Relaxed structures from a DFT study of Mg in place of Al at the 180° domain wall on (10-10) in wurtzite AlN

They can include metastable forms and reference structures, such as a clean host or a free molecule. Learned potentials proposed many of the starting structures, and made any amorphous part.

The defect with the wall at one place (Al215MgN216, charge -1), relaxed in r2SCAN+rVV10:
432
Lattice="14.9181 0 0 0 12.4148 0 -0.0006 1.5534 24.2525" pbc="T T T"
N 2.712 2.243 0.942
Al 4.632 2.243 0.945
N 7.685 2.243 0.94
Al 9.605 2.243 0.943
N 12.657 2.243 0.942
Al 14.577 2.242 0.946
N 2.713 5.347 0.943
Al 4.633 5.346 0.946
N 7.685 5.346 0.94
Al 9.605 5.346 0.944
N 12.656 5.347 0.943
Al 14.576 5.347 0.949
N 2.713 8.449 0.943
Al 4.633 8.449 0.946
N 7.685 8.45 0.94
Al 9.605 8.45 0.944
N 12.656 8.449 0.943
Al 14.576 8.449 0.949
N 2.712 11.554 0.942
Al 4.632 11.554 0.945
N 7.685 11.554 0.94
Al 9.605 11.554 0.943
N 12.657 11.553 0.942
Al 14.577 11.554 0.946
N 0.242 0.691 1.817
Al 2.13 0.691 1.801
N 5.215 0.691 1.815
Al 7.103 0.691 1.8
N 10.187 0.691 1.814
Al 12.075 0.691 1.801
N 0.242 3.794 1.817
Al 2.13 3.794 1.801
N 5.215 3.794 1.815
Al 7.103 3.794 1.801
N 10.187 3.794 1.814
Al 12.075 3.794 1.801
N 0.242 6.898 1.82
Al 2.13 6.898 1.802
N 5.216 6.898 1.816
Al 7.103 6.898 1.801
N 10.187 6.898 1.815
Al 12.074 6.898 1.802
N 0.242 10.002 1.817
Al 2.13 10.002 1.801
N 5.215 10.002 1.815
Al 7.103 10.002 1.801
N 10.187 10.002 1.814
Al 12.075 10.002 1.801
N 2.721 0.691 3.602
Al 4.617 0.691 3.608
N 7.694 0.691 3.602
Al 9.59 0.691 3.608
N 12.666 0.691 3.603
Al 14.562 0.691 3.609
N 2.721 3.794 3.602
Al 4.617 3.794 3.609
N 7.694 3.794 3.602
Al 9.59 3.794 3.608
N 12.666 3.794 3.603
Al 14.562 3.794 3.61
N 2.722 6.898 3.603
Al 4.618 6.898 3.609
N 7.694 6.898 3.602
Al 9.59 6.898 3.609
N 12.666 6.898 3.603
Al 14.562 6.898 3.611
N 2.721 10.002 3.602
Al 4.618 10.002 3.608
N 7.694 10.002 3.602
Al 9.59 10.002 3.608
N 12.666 10.002 3.603
Al 14.562 10.002 3.609
N 0.234 2.243 4.498
Al 2.131 2.243 4.49
N 5.208 2.243 4.498
Al 7.104 2.243 4.49
N 10.18 2.243 4.498
Al 12.076 2.243 4.491
N 0.234 5.346 4.499
Al 2.131 5.346 4.49
N 5.208 5.346 4.498
Al 7.104 5.346 4.49
N 10.18 5.346 4.498
Al 12.076 5.346 4.491
N 0.235 8.45 4.497
Al 2.131 8.45 4.489
N 5.208 8.45 4.497
Al 7.104 8.45 4.49
N 10.18 8.45 4.498
Al 12.076 8.45 4.49
N 0.234 11.554 4.498
Al 2.131 11.554 4.49
N 5.208 11.554 4.497
Al 7.104 11.554 4.49
N 10.18 11.554 4.498
Al 12.076 11.554 4.49
N 2.729 2.243 6.285
Al 4.616 2.243 6.297
N 7.701 2.243 6.285
Al 9.589 2.243 6.298
N 12.673 2.243 6.286
Al 14.561 2.243 6.298
N 2.729 5.346 6.285
Al 4.617 5.346 6.297
N 7.701 5.346 6.285
Al 9.589 5.346 6.298
N 12.673 5.347 6.286
Al 14.561 5.346 6.298
N 2.73 8.45 6.284
Al 4.617 8.45 6.297
N 7.701 8.45 6.285
Al 9.589 8.45 6.297
N 12.673 8.45 6.285
Al 14.561 8.45 6.296
N 2.729 11.554 6.284
Al 4.617 11.554 6.297
N 7.701 11.554 6.285
Al 9.589 11.554 6.298
N 12.673 11.554 6.286
Al 14.561 11.554 6.297
N 0.226 0.691 7.157
Al 2.145 0.691 7.153
N 5.199 0.691 7.158
Al 7.118 0.691 7.154
N 10.17 0.691 7.16
Al 12.091 0.691 7.155
N 0.226 3.795 7.157
Al 2.145 3.795 7.154
N 5.199 3.795 7.158
Al 7.118 3.795 7.154
N 10.17 3.795 7.16
Al 12.091 3.795 7.156
N 0.227 6.899 7.155
Al 2.146 6.899 7.152
N 5.199 6.899 7.158
Al 7.119 6.899 7.154
N 10.17 6.898 7.159
Al 12.09 6.899 7.155
N 0.227 10.001 7.156
Al 2.146 10.002 7.152
N 5.199 10.002 7.158
Al 7.119 10.002 7.154
N 10.17 10.002 7.159
Al 12.09 10.002 7.155
Al 0.324 0.69 9.038
N 2.245 0.691 9.029
Al 5.297 0.691 9.039
N 7.217 0.691 9.031
Al 10.27 0.691 9.04
N 12.189 0.691 9.031
Al 0.324 3.796 9.038
N 2.245 3.795 9.029
Al 5.297 3.795 9.039
N 7.217 3.795 9.031
Al 10.27 3.795 9.041
N 12.189 3.795 9.031
Al 0.325 6.901 9.035
N 2.246 6.9 9.027
Al 5.298 6.899 9.038
N 7.217 6.899 9.03
Al 10.27 6.899 9.04
N 12.188 6.899 9.03
Al 0.325 10 9.035
N 2.246 10.001 9.027
Al 5.298 10.002 9.038
N 7.217 10.002 9.03
Al 10.27 10.002 9.04
N 12.188 10.002 9.03
Al 2.824 2.243 9.897
N 4.713 2.243 9.903
Al 7.798 2.243 9.898
N 9.686 2.243 9.905
Al 12.772 2.243 9.899
N 14.659 2.243 9.899
Al 2.826 5.348 9.895
N 4.714 5.348 9.902
Al 7.798 5.347 9.897
N 9.685 5.347 9.905
Al 12.771 5.348 9.897
N 14.659 5.351 9.895
Al 2.826 8.45 9.896
N 4.714 8.45 9.904
Al 7.798 8.45 9.897
N 9.686 8.45 9.905
Al 12.771 8.45 9.897
N 14.659 8.45 9.902
N 14.659 11.55 9.895
Al 2.826 11.553 9.895
N 4.714 11.553 9.902
Al 7.798 11.554 9.897
N 9.685 11.554 9.905
Al 12.771 11.553 9.897
Al 0.335 2.243 11.702
N 2.233 2.243 11.69
Al 5.309 2.243 11.701
N 7.204 2.243 11.692
Al 10.285 2.243 11.704
N 12.179 2.243 11.693
Al 5.31 5.348 11.7
N 7.205 5.348 11.692
Al 10.284 5.346 11.703
N 12.177 5.349 11.69
Al 0.34 5.353 11.692
N 2.236 5.35 11.687
Al 0.339 8.451 11.701
N 2.235 8.451 11.691
Al 5.311 8.451 11.702
N 7.206 8.451 11.692
Al 10.284 8.451 11.703
N 12.179 8.451 11.692
Al 0.34 11.549 11.692
N 2.236 11.551 11.687
Al 5.31 11.554 11.7
N 7.205 11.553 11.692
Al 10.284 11.555 11.703
N 12.177 11.552 11.69
Al 2.818 3.796 12.59
N 4.72 3.797 12.584
Al 7.791 3.795 12.589
N 9.688 3.795 12.587
Al 12.769 3.797 12.592
N 14.665 3.81 12.562
Al 2.82 6.898 12.59
N 4.719 6.899 12.588
Al 7.792 6.899 12.591
N 9.691 6.899 12.59
Al 12.767 6.898 12.591
N 14.666 6.901 12.585
Al 2.82 10.003 12.59
N 4.719 10.002 12.588
Al 7.792 10.002 12.591
N 9.691 10.002 12.59
Al 12.767 10.003 12.591
N 14.666 10 12.585
Al 2.818 13.105 12.59
N 4.72 13.104 12.584
Al 7.791 13.106 12.59
N 9.688 13.106 12.587
Al 12.769 13.104 12.593
N 14.665 13.091 12.563
Al 0.329 3.788 14.37
N 2.236 3.798 14.375
Al 5.308 3.796 14.381
N 7.206 3.798 14.379
Al 10.274 3.796 14.386
N 12.162 3.804 14.376
Al 0.334 6.895 14.385
N 2.234 6.899 14.379
Al 5.305 6.898 14.385
N 7.202 6.901 14.38
Al 10.281 6.898 14.386
N 12.177 6.901 14.38
Al 0.334 10.006 14.385
N 2.234 10.002 14.379
Al 5.305 10.003 14.385
N 7.202 10.001 14.38
Al 10.281 10.003 14.386
N 12.177 10.001 14.38
Al 0.329 13.114 14.37
N 2.236 13.103 14.375
Al 5.308 13.106 14.381
N 7.206 13.103 14.379
Al 10.274 13.106 14.386
N 12.162 13.098 14.376
N 14.625 2.243 15.144
Al 2.827 2.243 15.284
N 4.736 2.243 15.259
Al 7.784 2.243 15.283
N 9.684 2.243 15.28
Al 12.777 2.243 15.263
Al 2.816 5.343 15.281
N 4.72 5.348 15.278
Al 7.79 5.348 15.278
N 9.683 5.35 15.277
Al 12.766 5.343 15.281
N 14.664 5.349 15.276
Al 2.819 8.451 15.278
N 4.718 8.451 15.278
Al 7.791 8.451 15.279
N 9.689 8.451 15.279
Al 12.768 8.451 15.28
N 14.666 8.451 15.274
Al 2.816 11.559 15.281
N 4.72 11.554 15.278
Al 7.79 11.553 15.278
N 9.683 11.552 15.277
Al 12.766 11.558 15.281
N 14.664 11.553 15.276
Mg 0.32 2.244 17.071
N 2.367 2.244 17.071
Al 5.273 2.244 17.072
N 7.189 2.244 17.071
Al 10.292 2.244 17.072
N 12.189 2.244 17.071
Al 5.308 5.35 17.073
Al 10.274 5.347 17.071
Al 0.328 5.351 17.085
N 2.236 5.352 17.071
N 7.206 5.351 17.07
N 12.161 5.355 17.067
Al 0.337 8.451 17.07
N 2.237 8.451 17.069
Al 5.304 8.451 17.072
N 7.202 8.451 17.07
Al 10.28 8.451 17.073
N 12.174 8.451 17.07
N 2.236 11.55 17.071
N 12.161 11.547 17.067
Al 0.328 11.551 17.085
Al 5.308 11.552 17.073
N 7.206 11.551 17.07
Al 10.274 11.555 17.071
Al 2.828 3.79 17.963
N 4.737 3.812 17.978
Al 7.785 3.792 17.964
N 9.684 3.794 17.967
Al 12.778 3.808 17.974
N 14.625 3.907 18.035
Al 2.819 6.897 17.965
N 4.72 6.902 17.97
Al 7.792 6.9 17.966
N 9.687 6.901 17.97
Al 12.771 6.897 17.963
N 14.665 6.919 17.968
Al 2.819 10.005 17.965
N 4.72 9.999 17.97
Al 7.792 10.002 17.966
N 9.687 10.001 17.97
Al 12.77 10.004 17.963
N 14.665 9.982 17.968
N 14.625 12.994 18.035
Al 2.828 13.112 17.963
N 4.737 13.09 17.978
Al 7.785 13.11 17.964
N 9.684 13.108 17.968
Al 12.778 13.094 17.974
Al 0.328 3.81 19.762
N 2.236 3.799 19.767
Al 5.307 3.798 19.763
N 7.207 3.797 19.765
Al 10.273 3.795 19.761
N 12.162 3.796 19.771
Al 0.329 6.898 19.76
N 2.233 6.9 19.762
Al 5.303 6.899 19.761
N 7.203 6.9 19.761
Al 10.281 6.898 19.76
N 12.179 6.899 19.761
Al 0.33 10.004 19.76
N 2.233 10.002 19.762
Al 5.303 10.003 19.761
N 7.203 10.002 19.761
Al 10.281 10.004 19.76
N 12.179 10.003 19.761
Al 0.328 13.092 19.762
N 2.236 13.103 19.767
Al 5.307 13.104 19.763
N 7.207 13.106 19.765
Al 10.273 13.107 19.761
N 12.162 13.106 19.771
Al 2.82 2.244 20.645
Al 12.77 2.244 20.645
Al 2.822 5.346 20.65
Al 7.796 5.348 20.649
Al 12.774 5.345 20.65
Al 2.821 8.451 20.648
Al 7.798 8.451 20.648
Al 12.773 8.451 20.648
Al 2.822 11.556 20.65
Al 7.796 11.554 20.649
Al 12.774 11.557 20.65
N 4.721 2.244 20.659
Al 7.794 2.244 20.651
N 9.685 2.244 20.661
N 14.665 2.244 20.663
N 4.72 5.351 20.663
N 9.689 5.35 20.659
N 14.666 5.361 20.685
N 4.718 8.451 20.66
N 9.693 8.451 20.658
N 14.667 8.451 20.663
N 14.666 11.542 20.685
N 4.72 11.552 20.663
N 9.689 11.552 20.659
N 2.228 2.244 22.449
N 7.197 2.244 22.449
N 12.172 2.244 22.45
N 7.198 5.348 22.448
N 2.228 8.451 22.448
N 7.199 8.451 22.446
N 12.173 8.451 22.447
N 7.198 11.554 22.448
Al 0.338 2.244 22.451
Al 5.309 2.244 22.453
Al 10.285 2.244 22.452
N 2.23 5.349 22.452
Al 5.31 5.348 22.456
Al 10.285 5.348 22.453
N 12.171 5.349 22.45
Al 0.341 5.351 22.464
Al 0.339 8.451 22.456
Al 5.311 8.451 22.454
Al 10.285 8.451 22.453
Al 0.341 11.551 22.464
N 2.23 11.553 22.452
Al 5.31 11.554 22.456
Al 10.285 11.555 22.453
N 12.171 11.554 22.45
Al 2.81 3.795 23.312
N 4.731 3.796 23.323
Al 7.782 3.796 23.311
N 9.701 3.796 23.32
Al 12.758 3.796 23.311
N 14.678 3.796 23.327
Al 2.811 6.9 23.314
N 4.732 6.901 23.324
Al 7.783 6.9 23.312
N 9.702 6.9 23.321
Al 12.758 6.899 23.313
N 14.678 6.903 23.331
Al 2.812 10.002 23.314
N 4.732 10.002 23.324
Al 7.783 10.003 23.312
N 9.702 10.002 23.321
Al 12.758 10.003 23.313
N 14.678 9.999 23.331
Al 2.81 13.107 23.312
N 4.731 13.107 23.323
Al 7.782 13.107 23.311
N 9.701 13.107 23.32
Al 12.758 13.107 23.311
N 14.678 13.107 23.326

The defect with the wall at one place (Al215MgN216, charge -1), relaxed in r2SCAN+rVV10:
432
Lattice="14.9181 0 0 0 12.4148 0 -0.0006 1.5534 24.2525" pbc="T T T"
N 2.722 2.243 0.939
Al 4.641 2.243 0.949
N 7.693 2.243 0.939
Al 9.613 2.243 0.947
N 12.665 2.244 0.936
Al 14.585 2.245 0.944
N 2.722 5.345 0.939
Al 4.641 5.346 0.949
N 7.693 5.346 0.939
Al 9.613 5.346 0.947
N 12.665 5.345 0.936
Al 14.585 5.344 0.944
N 2.721 8.45 0.94
Al 4.64 8.45 0.95
N 7.693 8.45 0.939
N 12.665 8.449 0.938
Al 14.586 8.449 0.947
Al 9.614 8.45 0.947
N 2.721 11.554 0.94
Al 4.64 11.553 0.95
N 7.693 11.554 0.94
Al 9.614 11.553 0.947
N 12.665 11.554 0.938
Al 14.586 11.554 0.947
N 0.252 0.695 1.804
Al 2.139 0.692 1.806
N 5.225 0.691 1.814
Al 7.113 0.691 1.806
N 10.196 0.692 1.81
Al 12.084 0.692 1.803
N 0.251 3.794 1.811
Al 2.139 3.794 1.806
N 5.225 3.794 1.814
Al 7.112 3.794 1.806
N 10.196 3.794 1.813
Al 12.085 3.794 1.805
N 0.252 6.894 1.804
Al 2.139 6.897 1.806
N 5.225 6.898 1.814
Al 7.113 6.898 1.806
N 10.196 6.897 1.811
Al 12.084 6.897 1.803
N 0.251 10.002 1.808
Al 2.138 10.002 1.808
N 5.225 10.002 1.814
Al 7.112 10.002 1.807
N 10.198 10.002 1.811
Al 12.087 10.002 1.806
N 2.733 0.693 3.599
Al 4.626 0.691 3.612
N 7.705 0.692 3.6
Al 9.601 0.692 3.609
N 12.674 0.694 3.596
Al 14.57 0.697 3.601
N 2.732 3.795 3.601
Al 4.626 3.795 3.612
N 7.704 3.795 3.601
Al 9.6 3.795 3.611
N 12.675 3.795 3.599
Al 14.571 3.795 3.61
N 2.733 6.896 3.599
Al 4.626 6.899 3.612
N 7.705 6.897 3.6
Al 9.601 6.898 3.609
N 12.674 6.895 3.596
Al 14.57 6.893 3.601
N 2.731 10.002 3.602
Al 4.625 10.002 3.613
N 7.706 10.002 3.601
Al 9.602 10.002 3.61
N 12.677 10.002 3.599
Al 14.576 10.002 3.611
N 0.245 2.245 4.494
Al 2.144 2.242 4.5
N 5.22 2.243 4.499
Al 7.118 2.243 4.5
N 10.191 2.243 4.497
Al 12.091 2.243 4.499
N 0.245 5.344 4.494
Al 2.144 5.347 4.5
N 5.22 5.346 4.499
Al 7.118 5.346 4.5
N 10.191 5.346 4.497
Al 12.091 5.347 4.499
N 0.245 8.435 4.472
Al 2.141 8.448 4.502
N 5.223 8.45 4.496
Al 7.119 8.45 4.498
N 10.191 8.448 4.492
Al 12.092 8.449 4.499
N 0.245 11.569 4.471
Al 2.141 11.556 4.502
N 5.223 11.554 4.496
Al 7.119 11.554 4.498
N 10.191 11.556 4.492
Al 12.092 11.555 4.499
N 2.733 2.244 6.289
Al 4.629 2.242 6.295
N 7.708 2.245 6.289
Al 9.606 2.242 6.294
N 12.676 2.243 6.288
Al 14.576 2.239 6.294
N 2.733 5.345 6.289
Al 4.629 5.347 6.295
N 7.708 5.345 6.289
Al 9.606 5.347 6.294
N 12.676 5.346 6.288
Al 14.576 5.35 6.294
N 2.749 8.442 6.285
Al 4.636 8.45 6.295
N 7.704 8.447 6.288
Al 9.602 8.45 6.29
N 12.674 8.447 6.283
Al 14.581 8.458 6.279
Al 14.581 11.547 6.279
N 2.749 11.562 6.285
Al 4.636 11.555 6.295
N 7.704 11.557 6.288
Al 9.602 11.555 6.29
N 12.674 11.557 6.283
N 0.285 10.002 7.053
N 0.246 0.693 7.184
Al 2.144 0.687 7.19
N 5.227 0.694 7.186
Al 7.12 0.693 7.187
N 10.19 0.692 7.187
Al 12.094 0.686 7.19
N 0.244 3.795 7.183
Al 2.142 3.795 7.189
N 5.221 3.795 7.187
Al 7.119 3.795 7.188
N 10.192 3.795 7.186
Al 12.091 3.795 7.187
N 0.246 6.896 7.184
Al 2.144 6.902 7.19
N 5.227 6.896 7.186
Al 7.12 6.897 7.187
N 10.19 6.898 7.187
Al 12.094 6.903 7.19
Al 2.133 10.002 7.172
N 5.227 10.002 7.189
Al 7.126 10.002 7.192
N 10.174 10.002 7.168
Al 12.083 10.002 7.193
N 2.749 0.699 8.975
Al 4.636 0.691 8.98
N 7.704 0.695 8.979
Al 9.602 0.694 8.982
N 12.674 0.696 8.98
Al 14.582 0.695 8.993
N 2.736 3.795 8.979
Al 4.63 3.795 8.982
N 7.708 3.795 8.979
Al 9.606 3.795 8.981
N 12.673 3.795 8.978
Al 14.573 3.795 8.978
N 2.749 6.891 8.976
Al 4.636 6.899 8.98
N 7.704 6.895 8.979
Al 9.602 6.896 8.982
N 12.674 6.894 8.98
Al 14.582 6.895 8.993
N 2.721 10.002 8.98
Al 4.619 10.002 8.981
N 7.722 10.002 8.98
Al 9.638 10.002 8.981
N 12.543 10.002 8.979
Mg 14.59 10.002 8.979
Al 2.139 2.241 9.871
N 5.223 2.245 9.879
Al 7.118 2.244 9.875
N 10.19 2.246 9.879
Al 12.091 2.241 9.874
N 0.245 2.263 9.877
N 0.245 5.326 9.877
Al 2.139 5.348 9.871
N 5.223 5.345 9.879
Al 7.118 5.346 9.875
N 10.19 5.343 9.879
Al 12.091 5.349 9.874
N 0.285 8.338 9.944
Al 2.132 8.438 9.883
N 10.174 8.434 9.887
N 5.226 8.452 9.876
Al 7.126 8.454 9.873
Al 12.082 8.456 9.872
Al 12.082 11.549 9.872
Al 2.132 11.567 9.883
N 5.226 11.552 9.876
Al 7.126 11.55 9.873
N 10.174 11.57 9.887
N 0.285 11.666 9.944
N 2.731 2.243 11.669
Al 4.629 2.242 11.668
N 7.707 2.244 11.67
Al 9.606 2.243 11.67
N 12.677 2.244 11.671
Al 14.58 2.242 11.669
N 2.731 5.347 11.669
Al 4.629 5.348 11.668
N 7.707 5.346 11.67
Al 9.606 5.347 11.67
N 12.677 5.346 11.671
Al 14.58 5.348 11.669
N 2.748 8.45 11.68
N 7.703 8.45 11.674
Al 9.603 8.448 11.672
N 12.674 8.447 11.676
Al 14.582 8.436 11.671
Al 4.636 8.451 11.67
N 2.748 11.555 11.68
Al 4.636 11.553 11.67
N 7.703 11.555 11.674
Al 9.603 11.557 11.672
N 12.674 11.558 11.676
Al 14.582 11.569 11.671
N 0.243 3.795 12.572
Al 2.137 3.795 12.556
N 5.217 3.795 12.566
Al 7.112 3.795 12.557
N 10.191 3.795 12.569
Al 12.089 3.795 12.557
N 0.244 6.886 12.594
Al 2.136 6.901 12.559
N 5.221 6.896 12.568
Al 7.114 6.898 12.558
N 10.19 6.895 12.572
Al 12.088 6.9 12.559
N 0.245 10.002 12.572
Al 2.14 10.002 12.554
N 5.225 10.002 12.569
Al 7.116 10.002 12.56
N 10.189 10.002 12.568
Al 12.09 10.002 12.553
N 0.244 13.119 12.593
Al 2.136 13.103 12.558
N 5.221 13.109 12.568
Al 7.114 13.107 12.558
N 10.19 13.109 12.572
Al 12.088 13.105 12.559
N 2.736 3.795 14.356
Al 4.624 3.795 14.362
N 7.71 3.795 14.355
Al 9.599 3.795 14.363
N 12.682 3.795 14.357
Al 14.571 3.795 14.365
N 2.739 6.897 14.359
Al 4.625 6.899 14.362
N 7.711 6.898 14.357
Al 9.6 6.898 14.364
N 12.68 6.897 14.361
Al 14.569 6.895 14.373
N 2.738 10.003 14.359
Al 4.625 10.003 14.361
N 7.713 10.003 14.358
Al 9.601 10.003 14.362
N 12.681 10.003 14.358
Al 14.571 10.003 14.36
N 2.739 13.108 14.359
Al 4.625 13.106 14.362
N 7.711 13.107 14.357
Al 9.6 13.107 14.364
N 12.68 13.108 14.361
Al 14.569 13.11 14.373
N 0.232 2.247 15.24
Al 2.151 2.243 15.222
N 5.207 2.244 15.229
Al 7.127 2.244 15.22
N 10.178 2.245 15.233
Al 12.098 2.244 15.222
N 0.232 5.343 15.24
Al 2.151 5.347 15.222
N 5.207 5.346 15.229
Al 7.126 5.347 15.22
N 10.178 5.346 15.233
Al 12.098 5.346 15.222
N 0.232 8.451 15.235
Al 2.152 8.451 15.22
N 5.208 8.45 15.229
Al 7.127 8.451 15.22
N 10.179 8.45 15.231
Al 12.1 8.451 15.221
N 0.232 11.554 15.235
Al 2.152 11.554 15.22
N 5.208 11.555 15.229
Al 7.128 11.554 15.22
N 10.179 11.555 15.231
Al 12.1 11.554 15.221
Al 0.334 2.245 17.111
N 2.254 2.244 17.104
Al 5.305 2.244 17.105
N 7.225 2.244 17.102
Al 10.278 2.244 17.107
N 12.197 2.244 17.104
Al 0.334 5.346 17.111
N 2.254 5.347 17.104
Al 5.305 5.347 17.105
N 7.225 5.347 17.102
Al 10.278 5.347 17.107
N 12.197 5.347 17.104
Al 0.333 8.451 17.107
N 2.253 8.451 17.103
Al 5.305 8.451 17.104
N 7.225 8.451 17.102
Al 10.278 8.451 17.106
N 12.198 8.451 17.103
Al 0.333 11.554 17.108
N 2.253 11.555 17.103
Al 5.305 11.555 17.104
N 7.225 11.555 17.102
Al 10.278 11.555 17.106
N 12.198 11.555 17.103
Al 2.836 3.795 17.964
N 4.724 3.795 17.976
Al 7.807 3.795 17.962
N 9.694 3.795 17.977
Al 12.78 3.795 17.964
N 14.668 3.795 17.981
Al 2.835 6.899 17.962
N 4.723 6.899 17.975
Al 7.807 6.899 17.962
N 9.695 6.899 17.976
Al 12.78 6.899 17.962
N 14.668 6.899 17.978
Al 2.835 10.003 17.962
N 4.723 10.003 17.975
Al 7.807 10.003 17.962
N 9.695 10.003 17.976
Al 12.781 10.003 17.962
N 14.668 10.003 17.978
Al 2.835 13.106 17.963
N 4.723 13.106 17.976
Al 7.807 13.107 17.962
N 9.695 13.106 17.976
Al 12.78 13.106 17.963
N 14.668 13.106 17.978
Al 0.348 3.795 19.772
N 2.244 3.796 19.765
Al 5.32 3.796 19.77
N 7.216 3.796 19.764
Al 10.292 3.796 19.77
N 12.188 3.795 19.764
Al 0.348 6.9 19.77
N 2.244 6.899 19.764
Al 5.32 6.899 19.77
N 7.216 6.899 19.763
Al 10.293 6.899 19.77
N 12.189 6.899 19.763
Al 0.348 10.003 19.771
N 2.244 10.003 19.764
Al 5.32 10.003 19.769
N 7.216 10.003 19.763
Al 10.293 10.003 19.77
N 12.189 10.003 19.764
Al 0.348 13.106 19.771
N 2.244 13.107 19.764
Al 5.32 13.107 19.77
N 7.216 13.107 19.763
Al 10.293 13.106 19.77
N 12.189 13.107 19.764
Al 2.834 2.244 20.652
N 4.73 2.244 20.659
Al 7.806 2.244 20.651
N 9.702 2.244 20.659
Al 12.779 2.244 20.651
N 14.676 2.243 20.66
Al 2.834 5.348 20.652
N 4.731 5.348 20.659
Al 7.806 5.348 20.651
N 9.702 5.348 20.659
Al 12.779 5.348 20.651
N 14.676 5.348 20.659
Al 2.834 8.451 20.652
N 4.73 8.451 20.659
Al 7.806 8.451 20.651
N 9.702 8.451 20.659
Al 12.779 8.451 20.651
N 14.676 8.451 20.659
Al 2.834 11.555 20.652
N 4.73 11.555 20.659
Al 7.806 11.555 20.651
N 9.702 11.555 20.659
Al 12.779 11.555 20.651
N 14.676 11.555 20.66
N 2.237 2.244 22.447
N 7.209 2.244 22.447
N 12.181 2.244 22.446
N 2.237 5.348 22.447
N 7.209 5.348 22.446
N 12.18 5.348 22.445
N 2.237 8.451 22.447
N 7.209 8.451 22.446
N 12.181 8.451 22.446
N 2.237 11.555 22.447
N 7.209 11.555 22.447
N 12.181 11.555 22.446
Al 0.349 2.244 22.459
Al 5.321 2.244 22.459
Al 10.293 2.244 22.459
Al 0.349 5.348 22.457
Al 5.321 5.348 22.459
Al 10.293 5.348 22.458
Al 0.349 8.451 22.459
Al 5.321 8.451 22.459
Al 10.293 8.451 22.458
Al 0.349 11.555 22.459
Al 5.321 11.555 22.459
Al 10.294 11.555 22.459
Al 2.82 3.796 23.316
N 4.74 3.796 23.32
Al 7.791 3.796 23.315
N 9.711 3.796 23.319
Al 12.764 3.796 23.313
N 14.683 3.797 23.317
Al 2.82 6.899 23.316
N 4.74 6.899 23.32
Al 7.791 6.899 23.315
N 9.711 6.899 23.319
Al 12.764 6.899 23.313
N 14.683 6.899 23.317
Al 2.819 10.003 23.317
N 4.739 10.003 23.321
Al 7.791 10.003 23.316
N 9.711 10.003 23.32
Al 12.765 10.003 23.315
N 14.684 10.003 23.319
Al 2.819 13.107 23.317
N 4.739 13.107 23.321
Al 7.792 13.107 23.316
N 9.711 13.107 23.32
Al 12.765 13.107 23.315
N 14.684 13.107 23.319
